Relaxed point defects in ZnIn2P4S12 (P2)

Each is one defect in a periodic cell, named by the atoms that it adds and removes. Nearby atoms may have rearranged, and its site needn't be the most stable one. Unless it was free, the lattice is the bulk crystal's, which may come from another functional.

In in place of one S atom (In7P12S35Zn3, charge +2, atomic moments summing to 0.7 μB), relaxed in r2SCAN+rVV10:
57
Lattice="8.0011 0 -6.5233 0 10.476 0 10.1073 0 6.5825" pbc="T T T"
P 7.975 10.469 -5.391
S 8.992 5.315 -4.903
S 8.925 8.726 -4.864
S 6.048 0.055 -4.844
S 8.977 1.637 -4.8
S 8.328 3.589 -1.903
S 14.025 0.053 -1.668
S 4.98 1.593 -1.671
S 7.972 0.085 -1.614
S 11.056 1.647 -1.631
S 2.096 3.469 -1.553
S 14.136 3.513 -1.567
S 11.096 5.318 -1.57
S 2.036 6.85 -1.567
S 8.049 6.97 -1.625
S 14.09 6.961 -1.616
S 5.092 8.707 -1.558
S 11.12 8.741 -1.621
S 4.972 5.246 -1.517
P 9.096 5.29 -1.152
P 15.065 5.261 -1.078
P 12.119 10.448 -1.095
P 6.045 10.461 -1.098
P 2.989 5.139 -0.953
In 6.369 3.297 -0.408
Zn 12.109 7.027 0.02
In 2.936 8.8 0.004
In 9.04 8.859 0.011
In 18.062 3.322 0.079
Zn 5.964 6.968 0.075
In 15.121 8.905 0.052
In 12.078 3.376 0.174
P 12.023 0.005 1.139
P 9.075 5.208 1.063
P 15.1 5.237 1.137
P 5.966 10.475 1.129
P 3.01 5.193 1.257
S 7.051 5.193 1.473
S 10.005 6.93 1.626
S 16.083 6.951 1.645
S 13.002 8.734 1.618
S 10.098 0.026 1.685
S 4.038 0.062 1.707
S 13.08 1.597 1.734
S 6.876 1.753 1.687
S 9.937 3.52 1.67
S 15.978 3.551 1.719
S 13.115 5.322 1.653
S 4.001 6.965 1.666
S 6.967 8.783 1.686
In 4.373 2.795 2.715
S 9.117 1.596 4.887
S 9.031 5.247 4.932
S 12.068 10.462 4.914
S 9.176 8.709 4.98
P 10.146 10.462 5.482
Zn 10.094 6.961 6.568

In in place of one S atom (In7P12S35Zn3, charge -2, atomic moments summing to 0.6 μB), loosely relaxed in r2SCAN+rVV10:
57
Lattice="8.0011 0 -6.5233 0 10.476 0 10.1073 0 6.5825" pbc="T T T"
P 7.949 10.4 -5.316
S 8.943 5.194 -5.049
S 6.014 0.03 -4.815
S 8.861 8.654 -4.807
S 8.98 1.537 -4.748
S 4.784 5.103 -1.924
S 11.114 1.592 -1.663
S 5.175 1.655 -1.676
S 14.114 3.571 -1.737
S 8.252 6.973 -1.578
S 5.124 8.834 -1.627
S 14.044 10.475 -1.618
S 8.011 3.615 -1.512
S 10.983 5.207 -1.536
S 14.08 6.951 -1.533
S 11.114 8.74 -1.505
S 1.997 10.438 -1.512
S 8.097 10.456 -1.545
P 2.893 5.202 -1.139
P 15.078 5.199 -1.107
P 6.169 0.051 -1.025
P 12.123 10.461 -1.048
P 9.032 5.186 -0.842
Zn 6.033 6.828 -0.8
Zn 0.077 6.912 -0.064
In 0.063 3.254 0.007
In 12.134 3.301 0.01
Zn 12.032 6.895 0.033
In 15.104 8.877 0.096
In 5.855 3.486 0.162
In 3.126 8.806 0.214
In 9.036 8.822 0.231
P 3.005 5.182 1.11
P 15.138 5.187 1.099
P 6.099 0.171 1.213
S 6.164 5.791 1.206
P 12.112 10.471 1.181
S 3.626 3.27 1.444
P 9.107 5.161 1.404
S 13.175 5.256 1.603
S 16.132 6.895 1.613
S 10.223 6.959 1.632
S 4.176 0.29 1.714
S 13.215 1.578 1.693
S 7.159 1.813 1.678
S 10.263 3.508 1.679
S 16.01 3.488 1.651
S 13.05 8.713 1.675
S 10.209 0.071 1.779
S 7.012 8.939 1.839
In 4.368 7.28 2.395
S 12.044 3.561 4.8
S 9.019 5.223 4.872
S 12.093 6.965 4.946
S 9.125 1.535 4.95
S 9.174 8.689 5.02
P 10.172 10.411 5.563

P in place of one Zn atom (In6P13S36Zn2, charge +3), relaxed in r2SCAN+rVV10:
57
Lattice="8.0011 0 -6.5233 0 10.476 0 10.1073 0 6.5825" pbc="T T T"
P 7.992 6.91 -6.515
P 7.907 10.389 -5.411
S 8.955 5.351 -4.999
S 8.881 8.565 -4.992
S 6.005 0.001 -4.857
S 9.024 1.458 -4.808
S 7.977 0.052 -1.66
S 14.014 0.061 -1.666
S 4.996 1.612 -1.666
S 11.085 1.636 -1.684
S 8.084 3.583 -1.718
S 14.235 3.593 -1.703
S 4.864 5.288 -1.637
S 11.023 5.266 -1.555
S 8.049 6.957 -1.582
S 14.079 6.972 -1.562
S 5.116 8.7 -1.597
S 11.117 8.731 -1.598
P 6.059 0.007 -1.094
P 12.081 0 -1.094
P 2.926 5.154 -1.073
P 9.019 5.224 -1.076
P 15.056 5.269 -1.069
In 6.059 3.311 -0.012
In 12.019 3.312 0.05
Zn 6.119 6.989 0.032
Zn 11.973 6.991 0.037
In 3.115 8.926 0.008
In 9.044 8.91 0.028
In 14.969 8.933 0.025
P 6.001 0.001 1.145
P 12.033 0.012 1.148
P 9.066 5.22 1.127
P 15.164 5.152 1.128
P 3.034 5.272 1.122
S 7.062 5.266 1.605
S 16.24 6.922 1.561
S 4.002 6.979 1.616
S 10.036 6.952 1.638
S 10.119 0.044 1.724
S 4.064 0.051 1.709
S 6.99 1.645 1.731
S 13.097 1.623 1.703
S 16.073 3.479 1.704
S 13.227 5.289 1.694
S 6.975 8.741 1.66
S 12.982 8.711 1.657
S 3.853 3.599 1.76
S 9.992 3.571 1.758
S 12.075 0.008 4.906
S 9.05 1.454 4.867
S 12.128 3.478 4.932
S 9.207 8.559 5.048
S 9.133 5.351 5.054
S 11.948 6.92 5.075
P 10.175 10.388 5.463
In 10.098 3.153 6.574

P in place of one Zn atom (In6P13S36Zn2, charge -1), loosely relaxed in r2SCAN+rVV10:
57
Lattice="8.0011 0 -6.5233 0 10.476 0 10.1073 0 6.5825" pbc="T T T"
In 8.073 3.389 -6.289
P 7.998 10.447 -5.375
S 8.938 8.737 -4.863
S 6.052 10.394 -4.826
S 8.974 1.62 -4.725
S 9.369 5.283 -4.464
S 13.922 3.575 -1.77
S 7.974 0.053 -1.657
S 13.954 0.11 -1.693
S 5.029 1.613 -1.68
S 2.256 6.968 -1.74
S 10.966 1.622 -1.599
S 2.105 3.594 -1.568
S 8.125 3.551 -1.636
S 8.045 6.959 -1.553
S 5.072 8.747 -1.608
S 11.072 8.767 -1.596
S 5.051 5.214 -1.549
S 11.001 5.283 -1.498
S 13.84 7.01 -1.46
P 14.819 5.234 -1.177
P 12.049 0.015 -1.084
P 9.019 5.23 -1.053
P 6.049 10.469 -1.104
P 3.052 5.259 -1.032
P 17.806 5.891 -0.1
In 15.152 8.972 -0.105
In 6.047 3.305 0.009
Zn 6.011 6.981 -0.029
In 2.913 8.818 0.013
In 9.033 8.934 0.022
In 11.995 3.302 0.075
Zn 12.007 6.975 0.13
P 15.039 5.002 1.036
P 9.082 5.229 1.147
P 6.002 10.472 1.122
P 12.059 10.453 1.144
P 3.158 5.254 1.209
S 16.363 6.621 1.321
S 15.793 3.29 1.622
S 7.117 5.275 1.632
S 4.168 6.999 1.603
S 10.062 6.968 1.64
S 6.999 8.739 1.623
S 13.091 8.729 1.606
S 4.083 0.023 1.668
S 7.075 1.596 1.686
S 13.072 1.598 1.723
S 4.101 3.556 1.697
S 13.138 5.255 1.683
S 10.002 3.571 1.769
S 10.156 10.456 1.756
S 8.659 5.613 4.549
S 9.149 8.901 4.856
S 12.052 0.093 4.956
S 9.145 1.793 5.014
P 10.115 0.096 5.495

P in place of one Zn atom (In6P13S36Zn2, charge -3), loosely relaxed in r2SCAN+rVV10:
57
Lattice="8.0011 0 -6.5233 0 10.476 0 10.1073 0 6.5825" pbc="T T T"
In 7.864 3.433 -6.255
P 8.052 0.067 -5.467
S 6.495 7.266 -5.193
S 6.144 0.251 -4.904
S 9.113 1.683 -4.906
S 9.15 8.948 -4.826
S 5.816 3.663 -4.645
S 9.24 5.042 -4.57
S 10.986 1.507 -1.669
S 5.051 1.581 -1.701
S 5.102 8.711 -1.672
S 7.996 10.463 -1.691
S 13.959 10.462 -1.679
S 8.114 3.5 -1.64
S 1.996 3.59 -1.6
S 10.967 5.241 -1.58
S 8.006 6.894 -1.601
S 11.11 8.636 -1.605
S 14.246 3.579 -1.521
S 5.036 5.182 -1.515
S 14.054 6.927 -1.442
P 2.997 5.208 -1.104
P 9.008 5.188 -1.067
P 6.071 10.43 -1.141
P 12.065 10.372 -1.097
P 14.976 5.263 -0.716
In 2.896 8.799 -0.16
In 12.068 3.144 -0.054
In 6.06 3.278 0.022
Zn 5.942 6.915 0.009
In 9.04 8.801 -0.02
Zn 12.065 6.777 0.144
In 15.204 8.939 0.076
P 3.049 5.173 1.146
P 9.001 5.174 1.141
P 12.023 10.334 1.131
P 6.004 10.421 1.079
S 12.748 4.916 1.542
S 7.031 5.288 1.629
P 14.841 5.374 1.553
S 9.979 6.91 1.639
S 3.978 6.958 1.58
S 12.976 8.604 1.642
S 6.957 8.666 1.567
S 4.089 10.421 1.588
S 10.085 10.468 1.63
S 7.085 1.525 1.679
S 13.069 1.453 1.703
S 4.084 3.529 1.676
S 9.792 3.476 1.726
S 8.894 9.169 4.576
S 12.457 6.925 4.651
S 12.021 0.024 4.794
S 9.2 1.859 4.932
S 9.018 5.348 5.279
P 10.08 0.109 5.359
P 9.994 6.985 6.458

P in place of one Zn atom (In6P13S36Zn2, charge -2, atomic moments summing to 0.6 μB), loosely relaxed in r2SCAN+rVV10:
57
Lattice="8.0011 0 -6.5233 0 10.476 0 10.1073 0 6.5825" pbc="T T T"
In 7.892 3.427 -6.316
P 8.052 0.088 -5.468
S 6.417 7.292 -5.094
S 6.13 0.225 -4.909
S 9.093 1.698 -4.878
S 9.131 8.933 -4.877
S 5.861 3.611 -4.698
S 9.204 5.122 -4.658
S 11.019 1.512 -1.681
S 5.051 1.578 -1.714
S 8.091 3.5 -1.671
S 5.116 8.708 -1.686
S 8.006 10.471 -1.698
S 13.989 10.467 -1.664
S 5.015 5.163 -1.551
S 10.966 5.218 -1.601
S 8.023 6.897 -1.612
S 11.127 8.641 -1.608
S 14.218 3.576 -1.539
S 14.025 6.936 -1.374
P 6.081 10.437 -1.152
P 2.994 5.211 -1.111
P 9.003 5.171 -1.092
P 12.083 10.374 -1.09
P 14.941 5.242 -0.687
In 2.951 8.84 -0.164
In 12.043 3.152 -0.051
In 6.045 3.272 0.009
Zn 5.987 6.916 -0.033
In 9.045 8.807 -0.027
P 17.939 7.004 0.094
In 15.186 8.954 0.079
Zn 12.05 6.774 0.151
P 3.06 5.199 1.126
P 9.002 5.153 1.115
P 6.018 10.432 1.073
P 12.051 10.351 1.14
S 12.721 4.9 1.559
S 7.026 5.274 1.598
P 14.832 5.305 1.582
S 9.97 6.895 1.622
S 4.018 6.965 1.55
S 13.025 8.617 1.647
S 6.971 8.683 1.574
S 4.099 10.451 1.582
S 7.079 1.547 1.671
S 13.081 1.479 1.705
S 9.79 3.448 1.699
S 4.057 3.54 1.661
S 10.12 10.42 1.667
S 12.378 6.933 4.723
S 9.029 9.035 4.703
S 12.043 0.086 4.812
S 9.15 1.819 4.913
S 12.09 3.59 4.964
S 8.956 5.386 5.269
P 10.111 0.124 5.385

P in place of one In atom (In5P13S36Zn3, charge +2), relaxed in r2SCAN+rVV10:
57
Lattice="8.0011 0 -6.5233 0 10.476 0 10.1073 0 6.5825" pbc="T T T"
P 8.069 0.023 -5.421
S 9.193 8.733 -5.068
S 9.057 1.661 -4.864
S 9.017 5.281 -4.938
S 6.176 10.386 -4.815
S 11.073 1.594 -1.682
S 8.097 3.532 -1.651
S 7.854 10.374 -1.71
S 14.04 0.02 -1.631
S 4.976 1.659 -1.646
S 14.161 3.517 -1.628
S 5.023 5.284 -1.567
S 10.996 5.266 -1.573
S 14.089 6.927 -1.582
S 8.05 6.951 -1.568
S 11.141 8.715 -1.584
S 2.141 7.137 -1.464
S 4.843 8.728 -1.447
S 2.149 10.257 -1.45
P 5.964 0.019 -1.095
P 9.02 5.203 -1.059
P 15.058 5.2 -1.068
P 3.049 5.278 -1.085
P 12.106 10.465 -1.081
In 6.081 3.33 0.026
In 12.071 3.302 0.035
In 18.061 3.328 0.044
Zn 6.126 6.907 0.039
Zn 12.07 6.948 0.042
Zn 18.019 6.906 0.045
P 3.02 8.778 0.005
In 9.088 8.858 0.03
In 15.057 8.856 0.032
P 9.087 5.203 1.143
P 15.125 5.206 1.135
P 2.989 5.279 1.101
P 5.93 10.383 1.102
P 12.041 10.466 1.148
S 3.891 7.143 1.475
S 3.888 10.262 1.457
S 13.148 5.266 1.646
S 16.09 6.957 1.639
S 6.945 8.693 1.624
S 10.106 0.021 1.695
S 13.073 1.597 1.749
S 9.984 3.521 1.705
S 16.051 3.539 1.732
S 7.089 5.223 1.657
S 10.052 6.932 1.655
S 13.01 8.72 1.657
S 4.042 3.764 1.808
S 6.717 1.569 1.863
S 9.434 1.566 4.723
S 12.109 3.756 4.798
S 9.055 5.22 4.942
S 9.204 8.687 4.97
P 10.215 10.379 5.489

P in place of one In atom (In5P13S36Zn3, charge -2), loosely relaxed in r2SCAN+rVV10:
57
Lattice="8.0011 0 -6.5233 0 10.476 0 10.1073 0 6.5825" pbc="T T T"
P 7.866 10.286 -5.43
S 9.083 5.155 -5.025
S 8.829 8.536 -4.924
S 8.93 1.292 -4.554
S 4.983 1.625 -1.668
S 8.103 3.578 -1.689
S 14.073 3.553 -1.655
S 2.08 6.981 -1.667
S 14.037 0.002 -1.626
S 7.949 0.053 -1.61
S 11.083 1.633 -1.631
S 10.969 5.271 -1.629
S 5.139 5.408 -1.56
S 13.988 6.925 -1.58
S 8.056 6.993 -1.589
S 5.051 8.766 -1.577
S 11.091 8.777 -1.594
P 3.104 5.272 -1.262
P 6.015 0.011 -1.077
P 12.115 0.01 -1.068
P 15.043 5.207 -1.055
P 9.01 5.255 -1.103
Zn 12.057 6.971 -0.068
P 1.234 2.459 -0.006
In 6.03 3.366 -0.047
Zn 18.042 6.682 0.039
In 15.099 8.728 -0.002
In 9.032 8.9 0.049
In 12.1 3.349 0.058
Zn 5.982 7.026 0.058
In 2.899 8.85 0.055
P 3.021 5.215 0.972
P 5.958 0.017 1.145
P 9.062 5.235 1.104
P 15.03 5.148 1.174
P 12.033 10.462 1.159
S 12.993 5.359 1.521
S 4.012 3.596 1.621
S 7.091 5.275 1.612
S 3.992 6.942 1.575
S 10.033 6.96 1.607
S 6.949 8.748 1.647
S 12.959 8.711 1.64
S 4.042 0.04 1.713
S 10.104 0.052 1.724
S 7.003 1.635 1.699
S 13.079 1.595 1.726
S 9.958 3.551 1.671
S 16.013 6.873 1.664
S 16.051 10.37 1.721
S 15.796 3.541 1.894
S 12.474 3.725 4.414
S 8.93 5.29 4.852
S 11.952 10.437 4.978
S 9.21 8.441 5.054
P 9.927 10.399 5.405
S 9.569 2.428 5.811

P in place of one In atom (In5P13S36Zn3, charge +1, atomic moments summing to 0.7 μB), loosely relaxed in r2SCAN+rVV10:
57
Lattice="8.0011 0 -6.5233 0 10.476 0 10.1073 0 6.5825" pbc="T T T"
P 8.038 0.012 -5.389
S 9.147 8.758 -5.007
S 9.052 5.275 -4.92
S 9.02 1.652 -4.824
S 6.125 10.419 -4.82
S 5.019 1.647 -1.692
S 11.077 1.593 -1.674
S 7.911 10.411 -1.701
S 14.035 0.01 -1.632
S 8.09 3.54 -1.646
S 14.147 3.529 -1.635
S 4.985 5.273 -1.59
S 10.988 5.266 -1.576
S 8.019 6.945 -1.556
S 14.092 6.931 -1.574
S 2.068 7.021 -1.561
S 11.136 8.709 -1.575
S 4.891 8.753 -1.5
S 2.114 10.351 -1.471
P 6 0.006 -1.124
P 9.008 5.213 -1.062
P 15.065 5.202 -1.067
P 3.003 5.251 -1.093
P 12.105 10.458 -1.079
In 6.038 3.339 0.014
In 12.071 3.316 0.031
Zn 0.034 6.927 -0.027
Zn 6.005 6.925 0.047
Zn 12.073 6.949 0.041
In 9.06 8.849 0.031
In 15.083 8.849 0.039
P 3.018 8.905 0.007
P 9.078 5.203 1.14
P 15.135 5.217 1.135
P 3.033 5.252 1.106
P 5.949 10.408 1.077
P 12.041 10.461 1.149
S 3.925 10.352 1.482
S 10.05 6.934 1.645
S 3.965 7.025 1.572
S 16.124 6.951 1.628
S 6.931 8.701 1.62
S 10.11 0.011 1.699
S 13.069 1.599 1.737
S 9.998 3.532 1.704
S 16.055 3.549 1.724
S 4.001 3.633 1.736
S 7.092 5.227 1.655
S 13.155 5.271 1.65
S 13.013 8.716 1.653
S 6.813 1.574 1.802
S 9.338 1.573 4.785
S 12.145 3.628 4.864
S 9.049 5.226 4.94
S 9.216 8.699 4.979
P 10.198 10.408 5.516
In 10.101 3.341 6.578

P in place of one In atom (In5P13S36Zn3, charge -1, atomic moments summing to 0.5 μB), loosely relaxed in r2SCAN+rVV10:
57
Lattice="8.0011 0 -6.5233 0 10.476 0 10.1073 0 6.5825" pbc="T T T"
Zn 8.001 6.403 -6.497
P 7.932 10.33 -5.397
S 8.891 1.611 -4.987
S 6.016 10.415 -4.857
S 9.145 5.161 -4.813
S 8.967 8.708 -4.795
S 5.749 3.574 -4.652
S 14.029 0.003 -1.654
S 7.967 0.065 -1.661
S 5.002 1.628 -1.681
S 11.082 1.635 -1.656
S 8.113 3.572 -1.659
S 14.085 3.55 -1.626
S 10.996 5.275 -1.598
S 14.06 6.926 -1.573
S 8.051 6.976 -1.579
S 5.091 8.739 -1.583
S 11.123 8.752 -1.591
S 5.054 5.41 -1.548
S 1.944 6.924 -1.504
P 6.039 0.015 -1.104
P 12.11 0.015 -1.089
P 3.04 5.205 -1.133
P 9.025 5.251 -1.082
P 15.06 5.194 -1.037
P 0.034 2.882 -0.019
In 6.033 3.372 -0.037
Zn 12.073 6.981 -0.017
In 15.111 8.794 -0.005
In 9.056 8.915 0.011
In 12.087 3.361 0.067
Zn 6.025 6.986 0.091
In 2.986 8.812 0.05
P 5.995 0.021 1.121
P 12.064 0.011 1.138
P 3.065 5.195 1.091
P 9.094 5.252 1.122
P 15.083 5.179 1.187
S 7.125 5.271 1.643
S 13.068 5.383 1.596
S 4.038 6.94 1.632
S 16.153 6.911 1.57
S 10.06 6.984 1.613
S 13.007 8.735 1.634
S 6.989 8.757 1.62
S 4.078 0.019 1.691
S 10.136 0.067 1.693
S 7.035 1.635 1.682
S 13.105 1.619 1.719
S 4.056 3.56 1.677
S 10.009 3.579 1.704
S 12.384 3.601 4.694
S 12.064 0.001 4.941
S 8.98 5.203 4.873
S 9.151 8.705 4.864
S 9.126 1.607 5.15
P 10.152 10.339 5.484

P in place of one S atom (In6P13S35Zn3, charge +1), loosely relaxed in r2SCAN+rVV10:
57
Lattice="8.0011 0 -6.5233 0 10.476 0 10.1073 0 6.5825" pbc="T T T"
In 7.803 3.285 -6.336
P 7.943 10.437 -5.397
S 8.993 5.378 -4.932
S 8.939 8.693 -4.931
S 6.022 10.467 -4.862
S 8.953 1.578 -4.765
S 5.817 3.568 -4.722
S 5.099 1.545 -1.799
S 14.023 0.027 -1.656
S 11.057 1.588 -1.677
S 8.102 3.544 -1.713
S 5.008 5.408 -1.669
S 8.004 10.425 -1.687
S 14.146 3.515 -1.631
S 11.017 5.224 -1.596
S 8.091 6.945 -1.613
S 14.11 6.91 -1.582
S 5.091 8.667 -1.568
S 11.149 8.696 -1.576
P 9.03 5.202 -1.104
P 3.093 5.4 -1.069
P 6.085 10.427 -1.128
P 12.102 10.457 -1.09
P 15.051 5.18 -1.032
S 2.489 3.332 -0.917
In 6.07 3.296 -0.066
In 12.036 3.292 0.024
Zn 6.146 6.994 0.004
Zn 12.071 6.964 0.03
In 3.032 8.901 0.028
In 9.076 8.873 0.04
In 15.054 8.873 0.016
Zn 18.02 6.985 0.059
P 3.6 3.261 0.973
P 9.063 5.198 1.104
P 2.974 5.375 1.091
P 6.028 10.469 1.104
P 12.033 10.467 1.144
P 15.054 5.234 1.175
S 7.062 5.26 1.577
S 13.066 5.267 1.641
S 10.032 6.924 1.622
S 6.975 8.719 1.636
S 12.998 8.72 1.645
S 4.101 0.037 1.681
S 10.112 0.037 1.705
S 7.064 1.608 1.662
S 13.065 1.613 1.717
S 9.971 3.538 1.718
S 16.033 6.96 1.666
S 4.049 6.932 1.758
S 12.037 6.851 4.804
S 12.074 0.001 4.912
S 9.164 1.641 4.909
S 9.063 5.206 5.045
S 9.172 8.723 4.962
P 10.149 10.465 5.481

P in place of one S atom (In6P13S35Zn3, charge +3), loosely relaxed in r2SCAN+rVV10:
57
Lattice="8.0011 0 -6.5233 0 10.476 0 10.1073 0 6.5825" pbc="T T T"
Zn 7.95 6.966 -6.446
P 7.992 0.009 -5.37
S 9.091 1.707 -4.936
S 8.967 5.307 -4.921
S 6.093 0.16 -4.821
S 8.927 8.75 -4.843
S 8.314 3.597 -1.816
S 5.014 1.608 -1.676
S 11.104 1.669 -1.688
S 14.159 3.635 -1.656
S 7.919 0.087 -1.636
S 14.058 0.084 -1.621
S 2.05 3.434 -1.587
S 11.09 5.362 -1.589
S 8.063 6.997 -1.58
S 14.139 7.057 -1.587
S 5.045 8.654 -1.575
S 11.138 8.787 -1.565
S 2.095 0.156 -1.455
S 2.083 6.752 -1.532
S 5.029 5.117 -1.445
P 12.12 0.057 -1.071
P 9.121 5.307 -1.104
P 6.02 10.377 -1.075
P 15.039 5.31 -1.049
P 3.081 5.107 -0.835
P 2.902 1.764 -0.187
In 6.502 3.269 -0.147
In 12.098 3.367 0.02
Zn 6.147 6.897 0.042
Zn 12.096 7.071 0.022
In 9.09 8.922 0.063
In 15.066 8.938 0.07
In 17.799 3.48 0.189
In 3.1 8.493 0.219
P 9.131 5.242 1.111
P 5.961 10.445 1.144
P 12.043 0.069 1.158
P 15.034 5.338 1.166
P 3.02 4.953 1.365
S 7.117 5.214 1.574
S 13.061 5.383 1.64
S 10.115 0.105 1.724
S 13.09 1.679 1.733
S 10.022 3.565 1.686
S 10.031 6.983 1.665
S 16.065 7.04 1.68
S 6.941 8.734 1.666
S 13.005 8.804 1.686
S 4.004 10.41 1.689
S 6.872 1.654 1.758
S 15.867 3.634 1.827
S 4.057 6.726 1.767
S 9.122 1.708 4.904
S 9.353 8.807 4.933
S 9.048 5.35 5.01
P 10.096 0.105 5.534

P in place of one S atom (In6P13S35Zn3, charge +5), loosely relaxed in r2SCAN+rVV10:
57
Lattice="8.0011 0 -6.5233 0 10.476 0 10.1073 0 6.5825" pbc="T T T"
P 7.94 10.461 -5.478
S 8.933 8.679 -5.075
S 9.018 1.578 -4.906
S 6.061 0.008 -4.806
S 9.08 5.1 -4.595
S 14.337 3.368 -1.773
S 14.188 6.874 -1.848
S 11.067 1.626 -1.672
S 8.372 3.499 -1.719
S 13.956 10.411 -1.715
S 4.871 1.616 -1.564
S 1.998 7.004 -1.568
S 11.047 8.683 -1.629
S 7.95 0.106 -1.546
S 2.139 3.532 -1.528
S 4.908 5.474 -1.51
S 4.981 8.847 -1.542
S 11.033 5.255 -1.395
S 7.949 6.873 -1.399
P 15.199 5.239 -1.263
P 12.042 10.423 -1.124
P 6.049 0.063 -1.002
P 2.915 5.269 -1.028
P 9.048 5.217 -0.914
In 6.199 3.446 -0.648
Zn 12.302 7.011 -0.238
In 2.891 9.304 -0.07
Zn 5.76 7.246 0.04
In 9.051 8.799 0.057
In 15.077 8.97 0.071
In 11.861 3.18 0.214
P 15.114 5.151 0.969
P 12.019 10.376 1.108
P 2.751 5.635 1.151
P 5.898 10.461 1.241
P 9.098 5.088 1.32
S 13.126 5.238 1.434
S 16.128 6.871 1.457
S 15.989 3.486 1.617
S 6.856 4.864 1.63
S 12.969 8.591 1.551
S 13.101 1.498 1.682
S 7.136 1.668 1.737
S 6.895 8.732 1.706
S 10.108 10.398 1.718
S 4.01 0.192 1.81
S 9.955 3.418 1.94
S 4.051 6.886 1.894
S 9.748 6.859 1.913
P 5.852 3.205 2.626
S 11.929 0.118 4.709
S 9.012 8.806 4.818
S 8.977 1.63 4.851
S 9.181 5.224 4.859
P 10.033 0.029 5.379
Zn 9.94 7.16 6.241
In 10.035 3.239 6.529

P in place of one S atom (In6P13S35Zn3, charge -3), relaxed in r2SCAN+rVV10:
57
Lattice="8.0011 0 -6.5233 0 10.476 0 10.1073 0 6.5825" pbc="T T T"
P 7.977 0.02 -5.405
S 6.046 0.065 -4.873
S 9.039 1.64 -4.873
S 9.066 5.323 -4.93
S 8.966 8.771 -4.895
S 10.931 1.253 -1.936
S 14.361 3.565 -1.789
S 7.996 0.017 -1.691
S 5.068 1.633 -1.693
S 4.923 5.29 -1.657
S 10.837 5.299 -1.651
S 14.121 6.918 -1.583
S 2.006 6.998 -1.609
S 5.074 8.756 -1.636
S 14.004 10.439 -1.644
S 7.953 3.579 -1.535
S 7.93 6.952 -1.529
S 11.177 8.519 -1.542
P 6.071 0.006 -1.13
P 15.139 5.205 -1.114
P 2.976 5.261 -1.096
P 12.054 10.348 -1.128
P 8.938 5.231 -0.999
In 12.002 3.122 0.02
In 0.03 3.393 -0.005
Zn 12.052 6.765 -0.002
Zn 5.969 6.937 0.001
Zn 0.058 6.982 0.014
In 9.078 8.845 -0.006
In 3.04 8.908 0.007
In 15.057 8.845 0.069
In 5.875 3.363 0.185
P 6.057 0.003 1.094
P 3.069 5.169 1.122
P 15.136 5.249 1.103
P 8.976 5.238 1.224
P 12.1 10.364 1.153
S 3.998 7.015 1.539
S 10.041 6.942 1.636
S 16.165 6.969 1.619
S 12.956 8.535 1.584
S 6.983 8.732 1.601
S 10.152 0.013 1.661
S 4.133 0.068 1.653
S 7.144 1.572 1.661
S 16.072 3.587 1.709
S 13.211 5.299 1.666
S 6.987 5.412 1.663
P 3.906 3.456 1.802
S 13.238 1.275 1.931
S 9.759 3.611 1.938
S 12.057 0.05 4.923
S 9.104 1.635 4.911
S 12.149 3.607 4.861
S 9.146 5.374 5.005
S 9.173 8.76 4.979
P 10.135 0.018 5.481

P in place of one S atom (In6P13S35Zn3, charge +2, atomic moments summing to 0.6 μB), loosely relaxed in r2SCAN+rVV10:
57
Lattice="8.0011 0 -6.5233 0 10.476 0 10.1073 0 6.5825" pbc="T T T"
Zn 7.971 6.986 -6.416
In 7.713 3.434 -6.25
P 7.942 0.022 -5.291
S 9.006 5.318 -4.921
S 8.94 8.752 -4.865
S 6.009 0.035 -4.821
S 8.863 1.679 -4.62
S 5.257 1.574 -1.86
S 8.335 3.596 -1.841
S 11.101 1.639 -1.659
S 14.056 0.074 -1.616
S 14.17 3.617 -1.625
S 11.111 5.353 -1.569
S 2.079 6.858 -1.563
S 8.087 6.976 -1.584
S 14.136 7.024 -1.572
S 5.092 8.662 -1.59
S 8.055 10.442 -1.613
S 2.064 0.272 -1.503
S 5.014 5.126 -1.515
S 11.164 8.75 -1.538
P 12.128 0.029 -1.052
P 9.132 5.293 -1.111
P 6.124 10.378 -1.127
P 15.05 5.291 -1.011
P 3.063 5.185 -0.928
P 2.723 1.992 -0.378
In 6.467 3.21 -0.233
In 12.094 3.348 0.029
Zn 6.119 6.909 0.04
In 15.076 8.901 0.046
Zn 12.097 7.053 0.058
In 9.102 8.866 0.113
In 3.118 8.64 0.171
P 9.105 5.203 1.101
P 5.986 10.453 1.104
P 12.046 0.041 1.179
P 15.021 5.322 1.203
P 3.052 4.988 1.276
S 7.089 5.171 1.528
S 4.05 0.014 1.663
S 6.945 1.643 1.7
S 13.085 1.66 1.744
S 9.996 3.526 1.675
S 13.038 5.366 1.656
S 4.061 6.781 1.678
S 10.013 6.931 1.696
S 16.045 7.015 1.716
S 6.944 8.727 1.662
S 13.008 8.776 1.695
S 10.127 0.066 1.762
S 15.83 3.623 1.885
S 12.05 3.573 4.878
S 9.103 1.746 4.994
S 9.352 8.831 4.973
S 9.054 5.325 5.083
P 10.094 0.137 5.597
